Relaxed structures: amorphous C53Si32N15 at 2.921 g/cm³

A learned potential made each cell by melting and quenching, and DFT then relaxed it at 0 K.

A cell of the glass, at a fixed density (C51N14Si31), relaxed in r2SCAN+rVV10:
96
Lattice="9.8465 0 0 0 9.8465 0 0 0 9.8465" pbc="T T T"
C 8.644 7.044 0.027
C 5.505 2.46 0.26
Si 0.257 5.926 0.304
C 7.37 4.198 0.39
Si 3.645 2.818 0.458
Si 7.259 5.927 0.517
C 6.036 3.752 0.878
N 4.591 8.926 0.908
C 0.518 9.318 0.941
Si 3.226 0.011 0.97
Si 9.574 1.173 1.09
C 3.673 4.477 1.153
C 5.058 4.842 1.198
C 7.33 9.544 1.167
Si 8.78 8.358 1.348
Si 2.536 5.872 1.487
C 5.704 6.08 1.451
C 0.854 2.522 1.727
C 7.978 0.903 1.843
N 3.453 1.559 1.848
C 6.032 2.486 1.765
C 1.711 9.437 1.982
C 0.654 5.544 2.13
Si 5.787 8.838 2.07
C 7.341 2.03 2.333
C 5.21 7.021 2.498
Si 1.896 1.345 2.711
C 3.621 6.716 2.812
Si 4.861 1.718 2.897
Si 0.587 3.879 2.971
N 8.78 7.769 2.977
Si 2.373 8.148 3.179
N 5.451 0.161 3.297
Si 9.197 6.167 3.541
C 7.742 2.725 3.614
C 7.494 5.305 3.72
C 6.969 4.051 3.823
C 9.135 3.072 4
C 3.539 5.864 4.016
Si 6.163 6.609 4.068
N 4.397 2.511 4.339
N 1.91 1.373 4.459
C 1.417 4.454 4.614
Si 8.405 8.342 4.575
C 3.052 8.813 4.74
Si 5.376 3.9 4.804
C 2.464 5.363 4.81
N 6.689 8.127 4.78
N 8.929 0.129 4.862
C 4.749 5.72 4.859
C 1.672 8.421 4.871
Si 5.619 9.482 4.966
Si 7.766 1.447 5.227
Si 0.809 0.224 5.253
C 9.531 3.056 5.322
Si 3.454 1.428 5.365
C 9.27 6.869 5.448
C 3.916 9.456 5.556
C 0.681 4 5.707
N 6.342 0.832 5.953
C 2.829 5.656 6.173
C 4.218 5.818 6.237
Si 1.014 7.402 6.267
C 8.752 2.398 6.446
C 6.022 3.591 6.46
C 7.142 4.312 6.817
C 7.309 5.74 6.835
C 8.721 6.283 6.795
N 3.826 1.885 6.99
C 1.034 0.303 7.116
Si 5.606 1.96 7.149
C 1.927 5.947 7.239
C 8.342 3.598 7.317
Si 0.073 4.82 7.316
C 6.277 6.545 7.322
C 4.847 6.259 7.376
C 0.707 8.614 7.59
Si 9.369 1.114 7.716
C 6.729 7.791 7.832
Si 2.62 1.098 7.986
Si 8.617 7.964 8.026
N 8.35 9.745 8.271
C 5.925 8.729 8.386
C 2.608 6.392 8.457
C 3.98 6.673 8.455
C 6.339 1.883 8.948
Si 7.884 3.051 9.008
N 0.397 4.556 9.127
Si 4.358 8.348 9.124
C 2.939 9.55 9.062
Si 6.93 0.143 9.196
N 2.389 2.418 9.159
N 9.416 2.017 9.291
Si 1.41 8.545 9.288
Si 0.928 3.074 9.743
C 1.891 6.779 9.733

A cell of the glass, at a fixed density (C54N16Si32), relaxed in r2SCAN+rVV10:
102
Lattice="10.0234 0 0 0 10.0234 0 0 0 10.0234" pbc="T T T"
C 8.176 0.606 0.099
Si 3.524 2.899 0.138
C 6.844 1.329 0.312
N 0.431 2.678 0.292
C 0.47 5.788 0.438
Si 5.247 0.431 0.539
N 2.741 4.065 1.114
N 6.817 7.016 1.108
Si 5.128 7.511 1.123
C 9.765 8.446 1.077
Si 9.287 1.739 1.167
Si 1.027 4.081 1.206
N 4.156 1.664 1.327
Si 7.159 5.254 1.318
Si 3.889 5.351 1.312
Si 0.962 9.8 1.439
C 6.866 2.191 1.558
C 2.513 7.652 1.62
Si 0.719 7.037 1.745
Si 8.141 7.902 1.839
C 5.128 9.234 1.87
C 5.478 4.653 1.97
C 8.045 2.637 2.071
C 3.667 6.894 2.233
Si 5.299 2.805 2.33
N 0.242 1.005 2.391
C 2.244 9.029 2.423
Si 3.698 0.119 2.672
C 7.476 9.276 2.812
N 0.455 4.012 2.916
C 6.11 9.418 2.954
C 7.884 5.338 3.129
C 8.659 6.655 3.232
Si 8.779 3.677 3.412
C 0.201 6.691 3.509
Si 6.095 5.241 3.733
Si 9.657 0.935 4.025
C 4.967 2.726 4.04
Si 3.756 6.77 4.039
C 8.095 9.911 4.005
Si 1.116 5.185 4.1
C 5.786 0.032 4.182
N 2.843 5.279 4.163
Si 1.685 8.85 4.256
Si 8.478 8.106 4.477
C 4.369 0.381 4.559
N 5.41 6.654 4.579
C 0.282 7.735 4.668
C 6.974 0.445 4.762
C 5.406 3.935 4.825
C 4.353 1.809 5.045
C 8.957 2.451 4.955
N 3.017 7.99 4.969
C 1.182 0.468 5.075
C 3.008 2.454 5.311
Si 3.634 4.264 5.282
C 1.749 1.93 5.389
Si 7.286 1.903 5.815
C 6.092 3.34 6.035
Si 3.741 9.15 5.975
C 0.893 5.463 6.068
C 8.746 6.419 6.11
C 0.132 6.948 6.062
C 7.786 7.568 6.099
Si 5.983 7.142 6.188
Si 0.215 2.667 6.3
C 8.56 5.131 6.415
C 5.107 2.217 6.528
N 5.163 8.565 6.72
C 9.892 4.544 6.861
Si 0.915 9.856 6.854
C 3.342 4.929 7.026
C 2.025 5.441 7.085
Si 7.023 4.54 7.179
C 8.379 8.359 7.228
C 9.955 8.122 7.275
N 2.588 9.479 7.305
C 6.16 1.419 7.39
N 5.955 5.921 7.422
N 0.317 1.356 7.59
Si 3.78 3.071 7.664
Si 5.882 9.657 7.863
C 7.666 9.059 8.173
C 0.115 5.068 8.268
C 1.338 5.723 8.287
Si 4.601 5.456 8.409
C 7.632 3.83 8.739
N 2.642 2.402 8.756
C 0.271 7.835 8.76
Si 6.399 2.565 8.926
Si 2.904 9.231 9.025
Si 1.15 1.684 9.084
C 4.847 3.638 9.104
N 4.616 9.739 9.15
C 8.453 9.529 9.311
C 1.343 6.746 9.364
C 9.423 5.242 9.503
C 9.56 8.566 9.639
C 8.173 4.677 9.77
C 4.027 6.592 9.799
N 1.701 0.223 9.908
C 2.702 7.465 9.876

A cell of the glass, at a fixed density (C52N14Si32), relaxed in r2SCAN+rVV10:
98
Lattice="9.9242 0 0 0 9.9242 0 0 0 9.9242" pbc="T T T"
C 4.39 3.955 0.1
N 8.055 0.506 0.236
Si 2.212 7.893 0.226
C 9.027 3.063 0.307
C 0.939 9.287 0.341
Si 0.806 5.053 0.386
Si 9.573 7.872 0.403
C 8.909 4.593 0.58
N 3.853 8.266 0.643
C 6.263 6.208 0.686
Si 7.552 2.022 0.867
C 0.536 2.434 0.895
Si 7.062 9.187 0.868
C 3.118 1.166 1.05
C 1.015 6.722 1.145
Si 3.236 3.032 1.337
C 1.443 3.637 1.431
Si 5.05 5.135 1.47
C 8.266 8.026 1.729
Si 4.11 9.642 1.669
Si 1.087 0.768 1.849
N 5.835 9.753 1.978
C 8.556 4.922 2.074
Si 7.36 6.514 2.199
N 7.32 1.987 2.614
N 4.223 6.266 2.658
C 0.682 6.599 2.698
N 5.823 4.209 2.777
C 1.058 4.071 2.923
Si 7.465 3.678 3.025
C 9.804 5.233 2.978
Si 9.462 8.207 3.116
N 0.024 9.841 3.084
N 3.348 9.252 3.194
Si 6.271 0.784 3.387
Si 4.432 3.305 3.435
C 1.807 6.644 3.611
Si 3.363 7.574 3.594
C 1.49 1.575 3.67
C 0.714 2.842 3.65
N 6.665 6.784 3.835
Si 3.088 0.725 4.245
C 4.789 1.652 4.245
Si 5.108 5.971 4.153
C 0.43 0.613 4.321
C 9.462 2.748 4.333
Si 2.235 4.967 4.322
C 9.202 5.214 4.353
C 8.533 3.879 4.618
N 6.972 9.786 4.721
C 4.08 4.512 4.856
C 9.093 7.746 4.908
N 4.307 7.292 5.049
Si 7.187 8.033 4.994
C 9.337 1.524 5.095
C 9.129 6.253 5.231
C 0.926 9.607 5.338
C 0.23 8.475 5.709
C 2.178 0.139 5.891
Si 7.809 0.859 5.954
C 8.063 3.664 6.038
Si 5.197 2.224 6.059
C 4.27 3.851 6.255
Si 1.464 4.32 6.393
C 7.022 2.606 6.536
C 8.853 5.951 6.619
N 6.513 7.718 6.597
Si 4.76 7.691 6.69
Si 9.656 2.875 6.842
C 2.772 9.093 6.816
C 8.043 4.852 6.905
C 0.65 7.811 6.912
C 2.971 3.493 7.045
Si 2.621 1.67 7.086
C 4.094 9.36 7.174
C 4.392 0.966 7.274
C 1.965 7.992 7.325
N 8.072 9.857 7.402
C 9.634 6.793 7.609
C 6.707 3.216 7.941
Si 7.352 8.374 7.976
C 7.29 4.493 8.064
Si 4.091 4.613 8.108
Si 1.193 5.711 8.154
C 4.054 6.617 8.181
C 2.503 7.081 8.399
Si 8.961 0.703 8.682
C 1.938 1.208 8.723
C 9.482 2.512 8.721
C 4.423 1.327 8.78
C 8.661 7.244 8.751
C 0.775 0.334 9.136
N 6.287 8.615 9.323
C 0.802 1.919 9.414
Si 5.671 2.584 9.442
C 3.229 1.164 9.491
Si 7.686 5.625 9.473
Si 5.088 7.423 9.672

A cell of the glass, at a fixed density (C54N16Si32), relaxed in r2SCAN+rVV10:
102
Lattice="10.0234 0 0 0 10.0234 0 0 0 10.0234" pbc="T T T"
Si 5.995 9.142 0.147
N 6.119 2.583 0.229
Si 7.651 1.825 0.432
C 2.574 0.33 0.604
C 1.203 2.306 0.627
Si 8.974 4.621 0.555
C 0.078 9.802 0.706
C 0.625 5.543 0.924
C 1.215 0.771 1.083
N 5.792 5.314 1.076
N 3.716 3.591 1.293
Si 5.388 3.62 1.343
C 8.006 7.227 1.34
C 3.651 7.89 1.347
C 7.153 8.499 1.535
C 3.433 0.187 1.68
C 0.425 6.825 1.742
C 4.53 9.2 1.694
Si 8.599 9.766 1.805
C 1.027 3.095 1.855
C 1.18 4.589 2.04
N 8.051 1.417 2.068
Si 7.056 5.742 2.164
C 9.28 7.413 2.153
Si 3.029 4.905 2.26
C 3.533 6.763 2.301
C 8.388 4.423 2.379
Si 1.9 7.722 2.365
C 1.405 0.922 2.697
C 2.918 0.717 2.928
N 5.973 3.235 2.944
C 6.61 8.695 2.896
C 0.995 2.339 2.978
C 5.359 9.295 2.994
Si 7.664 2.802 3.057
C 9.112 8.535 3.181
Si 9.972 4.653 3.454
Si 0.765 9.323 3.612
N 6.151 5.966 3.734
C 5.058 0.311 4.047
C 3.652 4.739 3.994
Si 4.227 6.625 4.022
C 7.689 8.426 3.97
C 3.699 0.951 4.076
Si 5.39 4.311 4.143
C 0.75 3.043 4.269
N 7.969 2.587 4.729
C 9.962 5.916 4.831
C 6.044 0.745 4.918
Si 7.241 6.779 4.894
Si 2.552 3.491 5
C 3.343 1.847 5.218
Si 1.923 8.099 5.151
Si 9.504 2.132 5.339
C 1.226 6.373 5.296
C 3.793 7.921 5.35
Si 7.557 9.741 5.323
N 9.239 0.307 5.534
C 8.821 6.073 5.599
N 5.909 3.976 5.744
Si 6.513 2.315 5.773
N 6.226 6.784 6.282
C 1.919 5.786 6.441
C 2.526 4.559 6.526
C 4.174 8.585 6.512
Si 0.002 9.228 6.801
N 9.678 2.747 6.918
Si 6.287 5.19 6.932
C 1.763 8.788 6.856
Si 2.968 1.388 6.963
N 7.171 9.235 6.983
C 8.868 6.305 7.073
C 3.075 9.454 7.243
Si 5.843 8.144 7.333
C 6.966 2.079 7.558
Si 1.555 7.14 7.681
C 9.509 7.469 7.656
C 8.101 5.306 7.848
Si 0.709 1.751 7.888
Si 8.382 3.33 7.889
Si 3.598 4.348 8.01
Si 7.81 0.425 8.062
C 9.705 0.182 8.27
N 5.204 5.097 8.257
C 3.788 2.507 8.377
Si 5.435 1.809 8.808
N 4.988 0.138 9.098
N 5.846 7.694 9.062
C 9.196 7.923 9.123
Si 3.374 9.532 9.131
C 2.328 4.63 9.32
C 7.917 5.727 9.349
C 2.216 6.998 9.391
C 0.35 2.548 9.514
Si 6.022 5.995 9.516
C 9.799 9.285 9.456
C 8.976 2.975 9.644
N 7.359 0.311 9.711
C 1.709 5.693 9.881
C 8.432 7.044 9.865
Si 2.806 2.969 9.974
C 3.088 7.882 10.005

A cell of the glass, at a fixed density (C52N14Si32), relaxed in r2SCAN+rVV10:
98
Lattice="9.9242 0 0 0 9.9242 0 0 0 9.9242" pbc="T T T"
C 1.249 3.452 0.063
C 8.055 6.929 0.11
Si 7.154 8.718 0.323
Si 4.346 5.577 0.38
C 6.115 5.711 0.491
N 8.892 1.833 0.585
C 2.11 0.288 0.802
C 0.999 9.426 0.816
Si 7.239 1.543 0.87
N 3.474 7.056 0.955
Si 4.159 8.635 1.043
Si 1.728 6.741 1.057
Si 4.31 2.726 1.311
Si 9.856 3.05 1.374
C 8.01 6.452 1.527
N 3.832 4.375 1.585
C 6.839 5.714 1.702
C 0.891 8.321 1.789
C 3.121 0.04 1.868
C 6.097 2.566 1.888
C 7.367 9.676 1.934
N 8.69 3.887 2.384
N 1.525 5.647 2.392
C 9.426 8.293 2.35
C 3.691 1.363 2.466
N 0.859 2.121 2.497
C 8.816 9.529 2.491
Si 6.944 4.106 2.553
C 8.734 6.983 2.719
C 6.088 9.403 2.712
Si 2.976 4.895 2.999
Si 5.42 1.213 3.07
Si 2.134 8.842 3.311
Si 9.886 0.944 3.387
Si 2.282 1.986 3.443
C 5.796 8.234 3.415
Si 0.334 6.176 3.55
N 2.603 3.57 4.079
Si 8.78 3.684 4.101
N 3.858 5.975 4.087
Si 7.246 7.198 4.105
Si 4.046 7.736 4.07
N 8.796 1.964 4.23
C 1.634 0.49 4.411
N 1.016 7.523 4.396
C 6.921 4.247 4.5
N 0.071 4.823 4.61
C 5.919 1.411 4.811
Si 7.747 1.088 5.229
C 6.718 5.647 5.229
Si 1.532 4.189 5.343
Si 5.683 3.157 5.417
C 4.017 5.571 5.453
C 3.822 8.594 5.724
Si 7.881 8.759 5.768
Si 5.088 0.192 5.97
C 1.959 0.458 6.038
C 5.282 5.595 6.011
Si 0.954 7.95 5.997
C 2.748 5.264 6.256
C 2.505 8.956 6.35
C 0.865 2.965 6.594
C 2.847 1.521 6.708
Si 0.366 1.145 6.926
C 8.405 1.617 6.9
C 9.41 8.489 6.858
C 6.437 9.303 6.914
Si 7.757 5.648 6.961
C 4.321 1.425 7.142
C 2.219 2.65 7.123
C 4.799 2.975 7.096
C 8.45 3.068 7.198
C 9.67 3.761 7.217
C 3.602 8.169 7.222
C 7.313 3.901 7.42
C 5.956 3.851 7.55
C 9.485 5.218 7.569
C 5.412 5.355 7.571
Si 2.833 6.476 7.736
Si 3.205 3.997 7.807
Si 5.392 8.162 7.948
Si 7.394 0.591 7.993
C 6.413 6.455 8.013
C 9.057 8.289 8.275
C 4.181 5.437 8.473
N 0.802 1.002 8.576
C 0.077 6.014 8.551
Si 4.885 1.006 8.946
C 9.183 7.153 9.013
C 8.344 9.371 9.001
N 6.512 1.486 9.195
C 1.802 4.412 9.208
C 1.425 5.895 9.194
C 6.836 6.329 9.421
Si 2.044 1.762 9.556
C 5.329 8.991 9.629
N 3.814 2.142 9.676
Si 9.665 0.423 9.776

A cell of the glass, at a fixed density (C54N16Si32), relaxed in r2SCAN+rVV10:
102
Lattice="10.0234 0 0 0 10.0234 0 0 0 10.0234" pbc="T T T"
N 1.68 2.335 0.005
Si 0.185 1.453 0.135
C 5.42 0.376 0.163
C 5.505 5.978 0.208
Si 4.641 4.271 0.289
N 8.959 2.632 0.406
Si 7.394 6.004 0.385
Si 7.187 2.646 0.454
C 7.484 9.764 0.508
C 4.012 0.088 0.636
Si 9.575 4.24 0.891
C 6.581 0.964 1.047
Si 2.87 1.606 1.026
Si 5.727 7.601 1.091
C 8.299 8.804 1.283
N 4.009 3.004 1.353
C 0.562 6.684 1.416
C 0.443 0.154 1.454
C 7.534 7.553 1.604
C 9.628 8.975 1.601
C 7.927 4.854 1.765
C 0.691 5.313 1.916
C 1.702 0.272 1.991
C 6.999 3.668 2.002
C 0.205 7.755 2.187
Si 4.137 9.352 2.404
C 6.217 1.277 2.51
Si 5.313 2.912 2.493
N 4.784 7.723 2.505
C 1.485 4.852 2.919
C 8.182 5.656 3.049
C 2.427 9.397 3.018
C 7.617 7.043 3.062
C 5.301 0.397 3.332
C 1.262 3.465 3.319
Si 7.614 2.433 3.38
N 0.222 7.735 3.618
C 2.405 5.683 3.656
Si 5.759 7.093 3.796
C 2.296 2.676 3.874
Si 1.94 7.645 3.931
Si 9.647 3.38 4.123
C 3.435 3.429 4.233
C 8.838 5.075 4.154
Si 2.259 0.756 4.298
C 4.764 2.776 4.324
C 3.349 4.911 4.313
Si 8.689 8.158 4.339
C 4.863 1.249 4.672
C 8.039 9.84 4.826
Si 6.265 9.865 4.781
Si 6.256 3.697 4.91
C 5.697 5.507 4.955
C 5.537 8.218 5.303
C 0.925 0.076 5.413
C 4.258 5.426 5.353
C 9.008 5.748 5.362
C 3.652 0.67 5.5
C 8.594 0.837 5.666
C 8.357 6.986 5.823
C 9.942 0.994 5.878
C 2.347 7.96 5.88
Si 6.479 6.774 6.119
Si 4.017 8.932 6.092
C 1.156 8.955 6.155
Si 0.314 2.732 6.309
C 9.965 5.476 6.457
C 1.2 5.845 6.491
C 2.353 6.47 6.458
N 6.482 3.328 6.573
C 3.686 5.733 6.573
Si 7.716 2.142 6.817
Si 2.96 1.446 7.148
N 1.791 2.756 7.255
N 9.002 3.128 7.347
Si 8.878 7.395 7.648
Si 5.342 3.56 7.815
N 7.933 8.817 7.844
N 4.903 9.341 7.761
N 4.354 2.111 7.889
C 4.289 5.151 7.914
Si 9.038 4.736 7.951
C 6.343 6.638 7.972
Si 0.848 9.33 7.968
N 7.117 1.264 8.176
N 2.44 10 8.176
Si 6.344 8.428 8.285
Si 5.462 0.966 8.451
C 7.763 6.065 8.528
N 0.325 7.763 8.547
N 9.87 0.511 8.741
C 5.051 6.263 8.724
Si 8.237 0.12 8.838
Si 1.755 3.637 8.831
C 3.223 4.83 9.02
C 3.732 7.187 9.046
Si 3.59 9.081 9.069
C 0.281 4.803 9.255
C 2.766 6.267 9.324
N 6.007 3.472 9.419
Si 0.931 6.533 9.617
C 6.185 9.061 10.022
